Relaxed crystal structures

SrRu2SiBi2 (R-3m), relaxed in r2SCAN:
{"group": "R-3m", "cell": {"a": 3.857, "c": 32.118}, "sites": [["Sr", "3a", 0, 0, 0], ["Ru", "6c", 0, 0, 0.1976], ["Si", "3b", 0, 0, 0.5], ["Bi", "6c", 0, 0, 0.4139]]}

SrRu2SiBi2 (P4/nmm), relaxed in r2SCAN:
{"group": "P4/nmm", "origin": 2, "cell": {"a": 4.3, "c": 14.5}, "sites": [["Si", "2c", 0.25, 0.25, 0.9879], ["Ru", "4f", 0.75, 0.25, 0.0938], ["Bi", "2c", 0.25, 0.25, 0.2143], ["Sr", "2c", 0.25, 0.25, 0.6965], ["Bi", "2b", 0.75, 0.25, 0.5]]}

Ru2Si (Pnma), no spin, relaxed in r2SCAN:
{"group": "Pnma", "cell": {"a": 5.263, "b": 4.004, "c": 7.394}, "sites": [["Ru", "4c", 0.0142, 0.25, 0.2124], ["Ru", "4c", 0.1671, 0.25, 0.5651], ["Si", "4c", 0.7002, 0.25, 0.5979]]}

SrRu2SiBi2 (P21/m), relaxed in r2SCAN:
{"group": "P2_1/m", "cell": {"a": 5.184, "b": 4.16, "c": 79.071, "beta": 87.26}, "sites": [["Ru", "2e", 0.3269, 0.75, 0.0068], ["Si", "2e", 0.8423, 0.75, 0.0072], ["Ru", "2e", -0.0135, 0.25, 0.0217], ["Si", "2e", 0.4583, 0.25, 0.0228], ["Ru", "2e", 0.6485, 0.75, 0.0346], ["Ru", "2e", 0.1472, 0.75, 0.0413], ["Si", "2e", 0.9375, 0.25, 0.0531], ["Ru", "2e", 0.4676, 0.25, 0.0544], ["Ru", "2e", 0.7881, 0.75, 0.0677], ["Si", "2e", 0.3173, 0.75, 0.069], ["Ru", "2e", 0.1108, 0.25, 0.0809], ["Ru", "2e", 0.6065, 0.25, 0.0881], ["Si", "2e", 0.8097, 0.75, 0.0989], ["Ru", "2e", 0.2787, 0.75, 0.1004], ["Ru", "2e", -0.0605, 0.25, 0.1142], ["Si", "2e", 0.4033, 0.25, 0.1164], ["Ru", "2e", 0.5963, 0.75, 0.1276], ["Ru", "2e", 0.1108, 0.75, 0.1321], ["Bi", "2e", 0.8443, 0.25, 0.1495], ["Sr", "2e", 0.3551, 0.75, 0.1676], ["Bi", "2e", 0.3952, 0.25, 0.2041], ["Bi", "2e", 0.8221, 0.75, 0.1986], ["Sr", "2e", 0.8648, 0.25, 0.235], ["Bi", "2e", 0.3481, 0.75, 0.2471], ["Bi", "2e", 0.2307, 0.25, 0.2749], ["Sr", "2e", 0.7143, 0.75, 0.2869], ["Bi", "2e", 0.7521, 0.25, 0.3236], ["Bi", "2e", 0.1811, 0.75, 0.3181], ["Sr", "2e", 0.2194, 0.25, 0.3547], ["Bi", "2e", 0.7032, 0.75, 0.3666], ["Bi", "2e", 0.5865, 0.25, 0.3944], ["Sr", "2e", 0.0703, 0.75, 0.4064], ["Bi", "2e", 0.1071, 0.25, 0.443], ["Bi", "2e", 0.5375, 0.75, 0.4376], ["Sr", "2e", 0.5744, 0.25, 0.4741], ["Bi", "2e", 0.0582, 0.75, 0.4861]]}

SrRu2SiBi2 (Cm), relaxed in r2SCAN:
{"group": "Cm", "cell": {"a": 157.009, "b": 4.176, "c": 5.199, "beta": 88.89}, "sites": [["Ru", "2a", 0.0018, 0, 0.169], ["Si", "2a", 0.0078, 0.5, 1.0032], ["Ru", "2a", 0.0079, 0.5, 0.5237], ["Ru", "2a", 0.0154, 0, 0.8355], ["Si", "2a", 0.0155, 0, 0.3741], ["Ru", "2a", 0.0216, 0.5, 0.177], ["Ru", "2a", 0.0248, 0.5, 0.6704], ["Si", "2a", 0.0304, 0, 0.8846], ["Ru", "2a", 0.0313, 0, 0.3496], ["Ru", "2a", 0.0381, 0.5, 1.0083], ["Si", "2a", 0.039, 0.5, 0.4761], ["Ru", "2a", 0.0445, 0, 0.6819], ["Ru", "2a", 0.048, 0, 0.1793], ["Si", "2a", 0.0538, 0.5, 0.9723], ["Ru", "2a", 0.0545, 0.5, 0.5055], ["Ru", "2a", 0.0613, 0, 0.8316], ["Si", "2a", 0.062, 0, 0.3648], ["Ru", "2a", 0.0677, 0.5, 0.1564], ["Ru", "2a", 0.0713, 0.5, 0.6544], ["Si", "2a", 0.0769, 0, 0.8563], ["Ru", "2a", 0.0777, 0, 0.322], ["Ru", "2a", 0.0844, 0.5, 0.9879], ["Si", "2a", 0.0852, 0.5, 0.4538], ["Ru", "2a", 0.0909, 0, 0.6541], ["Ru", "2a", 0.0945, 0, 0.1526], ["Si", "2a", 0.1, 0.5, 0.9409], ["Ru", "2a", 0.1009, 0.5, 0.4717], ["Ru", "2a", 0.1076, 0, 0.8046], ["Si", "2a", 0.1085, 0, 0.3386], ["Ru", "2a", 0.1142, 0.5, 0.1188], ["Ru", "2a", 0.1174, 0.5, 0.622], ["Si", "2a", 0.1234, 0, 0.814], ["Ru", "2a", 0.1236, 0, 0.2746], ["Ru", "2a", 0.131, 0.5, 0.9531], ["Si", "2a", 0.1312, 0.5, 0.4325], ["Ru", "2a", 0.1372, 0, 0.5925], ["Bi", "2a", 0.143, 0, 0.0845], ["Sr", "2a", 0.1526, 0.5, 0.5787], ["Bi", "2a", 0.1681, 0.5, 0.065], ["Bi", "2a", 0.171, 0, 0.6462], ["Sr", "2a", 0.1865, 0, 0.128], ["Bi", "2a", 0.1925, 0.5, 0.6173], ["Bi", "2a", 0.2065, 0, 0.5118], ["Sr", "2a", 0.2125, 0.5, 1.0004], ["Bi", "2a", 0.2281, 0.5, 0.4798], ["Bi", "2a", 0.2309, 0, 0.056], ["Sr", "2a", 0.2465, 0, 0.5359], ["Bi", "2a", 0.2525, 0.5, 0.0245], ["Bi", "2a", 0.2665, 0, 0.92], ["Sr", "2a", 0.2724, 0.5, 0.4086], ["Bi", "2a", 0.2881, 0.5, 0.8884], ["Bi", "2a", 0.2908, 0, 0.4643], ["Sr", "2a", 0.3065, 0, 0.9442], ["Bi", "2a", 0.3124, 0.5, 0.4328], ["Bi", "2a", 0.3264, 0, 0.3285], ["Sr", "2a", 0.3324, 0.5, 0.8171], ["Bi", "2a", 0.348, 0.5, 0.2969], ["Bi", "2a", 0.3508, 0, 0.8729], ["Sr", "2a", 0.3664, 0, 0.3526], ["Bi", "2a", 0.3724, 0.5, 0.8413], ["Bi", "2a", 0.3864, 0, 0.7365], ["Sr", "2a", 0.3924, 0.5, 0.2251], ["Bi", "2a", 0.408, 0.5, 0.705], ["Bi", "2a", 0.4108, 0, 0.2821], ["Sr", "2a", 0.4264, 0, 0.7614], ["Bi", "2a", 0.4324, 0.5, 0.2496], ["Bi", "2a", 0.4464, 0, 0.1428], ["Sr", "2a", 0.4524, 0.5, 0.6317], ["Bi", "2a", 0.4679, 0.5, 0.114], ["Bi", "2a", 0.4708, 0, 0.6965], ["Sr", "2a", 0.4863, 0, 0.1829], ["Bi", "2a", 0.4959, 0.5, 0.6693]]}

SrRu2SiBi2 (P1), relaxed in r2SCAN:
{"group": "P1", "cell": {"a": 4.643, "b": 4.896, "c": 76.215, "alpha": 89.76, "beta": 88.29, "gamma": 90.3}, "sites": [["Ru", "1a", 0.124, 0.132, 0.0077], ["Si", "1a", 0.6305, 0.1333, 0.0182], ["Ru", "1a", 0.8225, 0.6111, 0.0188], ["Ru", "1a", 0.3239, 0.8269, 0.0355], ["Si", "1a", 0.1146, 0.3143, 0.0366], ["Si", "1a", 0.7926, 0.7966, 0.0476], ["Ru", "1a", 0.5785, 0.3362, 0.0492], ["Ru", "1a", 0.0663, 0.0948, 0.0653], ["Si", "1a", 0.286, 0.637, 0.0668], ["Si", "1a", 0.5935, 0.1372, 0.078], ["Ru", "1a", 0.8123, 0.5931, 0.0795], ["Ru", "1a", 0.3043, 0.8361, 0.0957], ["Si", "1a", 0.0838, 0.2927, 0.0973], ["Si", "1a", 0.7658, 0.7915, 0.1084], ["Ru", "1a", 0.5461, 0.3357, 0.1099], ["Ru", "1a", 0.0378, 0.0907, 0.126], ["Si", "1a", 0.2552, 0.6326, 0.1276], ["Si", "1a", 0.5655, 0.1323, 0.1389], ["Ru", "1a", 0.7811, 0.5881, 0.1404], ["Ru", "1a", 0.2714, 0.8312, 0.1561], ["Si", "1a", 0.063, 0.2904, 0.1579], ["Si", "1a", 0.7243, 0.8071, 0.1693], ["Ru", "1a", 0.5281, 0.3358, 0.171], ["Ru", "1a", 0.028, 0.0785, 0.1867], ["Si", "1a", 0.2036, 0.5949, 0.1895], ["Ru", "1a", 0.5251, 0.1689, 0.2038], ["Ru", "1a", 0.6921, 0.6723, 0.2016], ["Ru", "1a", 0.0175, 0.3119, 0.2182], ["Ru", "1a", 0.1897, 0.8206, 0.2181], ["Ru", "1a", 0.5118, 0.4495, 0.2328], ["Ru", "1a", 0.6844, -0.0485, 0.2336], ["Ru", "1a", 0.0099, 0.5938, 0.2476], ["Ru", "1a", 0.1795, 0.0902, 0.2489], ["Ru", "1a", 0.4964, 0.7353, 0.2631], ["Ru", "1a", 0.6744, 0.2378, 0.2644], ["Ru", "1a", -0.0211, -0.1834, 0.277], ["Bi", "1a", 0.176, 0.3136, 0.2873], ["Sr", "1a", 0.5536, -0.1795, 0.3089], ["Bi", "1a", 0.5437, 0.3131, 0.3418], ["Bi", "1a", 0.0387, -0.1058, 0.3459], ["Sr", "1a", 0.0253, 0.3821, 0.3789], ["Bi", "1a", 0.5198, -0.1182, 0.39], ["Bi", "1a", 0.0061, -0.1261, 0.4177], ["Sr", "1a", 0.501, 0.3738, 0.428], ["Bi", "1a", 0.4858, -0.1368, 0.461], ["Bi", "1a", -0.0182, 0.4423, 0.4655], ["Sr", "1a", -0.0332, -0.0688, 0.4985], ["Bi", "1a", 0.4617, 0.431, 0.5089], ["Bi", "1a", -0.0523, 0.4234, 0.5369], ["Sr", "1a", 0.4426, -0.0768, 0.5472], ["Bi", "1a", 0.4276, 0.4122, 0.5802], ["Bi", "1a", -0.0766, -0.0088, 0.5847], ["Sr", "1a", -0.0916, 0.4802, 0.6177], ["Bi", "1a", 0.4033, -0.02, 0.6281], ["Bi", "1a", -0.1106, -0.0274, 0.6561], ["Sr", "1a", 0.3842, 0.4724, 0.6664], ["Bi", "1a", 0.3694, -0.0386, 0.6994], ["Bi", "1a", -0.1349, 0.5403, 0.7039], ["Sr", "1a", 0.8501, 0.0293, 0.7369], ["Bi", "1a", 0.345, 0.5291, 0.7473], ["Bi", "1a", 0.8311, 0.5215, 0.7752], ["Sr", "1a", 0.326, 0.0214, 0.7856], ["Bi", "1a", 0.3107, 0.5102, 0.8186], ["Bi", "1a", 0.8068, 0.0891, 0.8231], ["Sr", "1a", 0.7908, 0.5784, 0.8562], ["Bi", "1a", 0.2858, 0.0784, 0.8664], ["Bi", "1a", 0.7716, 0.071, 0.8941], ["Sr", "1a", 0.2662, 0.5707, 0.9052], ["Bi", "1a", 0.2515, 0.0577, 0.9384], ["Bi", "1a", 0.747, 0.6374, 0.9422], ["Sr", "1a", 0.7235, 0.1302, 0.9753], ["Bi", "1a", 0.3055, 0.632, 0.9961]]}

SrRu2SiBi2 (P4mm), relaxed in r2SCAN:
{"group": "P4mm", "cell": {"a": 4.327, "c": 16.079}, "sites": [["Sr", "1a", 0, 0, 0], ["Si", "1b", 0.5, 0.5, 0.0976], ["Si", "1b", 0.5, 0.5, 0.908], ["Ru", "2c", 0.5, 0, 0.1597], ["Ru", "2c", 0.5, 0, 0.8483], ["Bi", "1a", 0, 0, 0.2573], ["Bi", "1a", 0, 0, 0.7496], ["Sr", "1b", 0.5, 0.5, 0.3428], ["Bi", "2c", 0.5, 0, 0.5244]]}

SrRu2SiBi2 (P-1), relaxed in r2SCAN:
{"group": "P-1", "cell": {"a": 6.662, "b": 6.705, "c": 30.869, "alpha": 85.83, "beta": 85.36, "gamma": 61.54}, "sites": [["Sr", "2i", 0.0189, 0.0241, 0.1708], ["Sr", "2i", 0.1668, 0.1674, 0.9661], ["Sr", "2i", 0.3516, 0.3544, 0.1163], ["Sr", "2i", 0.475, 0.4533, 0.7377], ["Ru", "2i", 0.0706, 0.2301, 0.5909], ["Ru", "2i", 0.1725, 0.1524, 0.5006], ["Ru", "2i", 0.183, 0.2578, 0.4096], ["Ru", "2i", 0.2363, 0.7297, 0.6149], ["Ru", "2i", 0.2505, 0.492, 0.541], ["Ru", "2i", 0.2738, 0.7497, 0.4641], ["Ru", "2i", 0.4885, 0.7319, 0.5348], ["Ru", "2i", 0.4861, 0.2286, 0.6156], ["Si", "2i", 0.0676, 0.9071, 0.551], ["Si", "2i", 0.1108, 0.5063, 0.4661], ["Si", "2i", 0.3604, 0.5162, 0.4016], ["Si", "2i", 0.4786, 0.0736, 0.5515], ["Bi", "2i", 0.0418, 0.5162, 0.2181], ["Bi", "2i", 0.0751, 0.4669, 0.6624], ["Bi", "2i", 0.1154, 0.9293, 0.3383], ["Bi", "2i", 0.1392, 0.685, 0.9336], ["Bi", "2i", 0.3182, 0.2989, 0.8569], ["Bi", "2i", 0.3154, 0.8543, 0.0647], ["Bi", "2i", 0.4897, 0.9486, 0.7791], ["Bi", "2i", 0.4895, 0.8642, 0.6614]]}
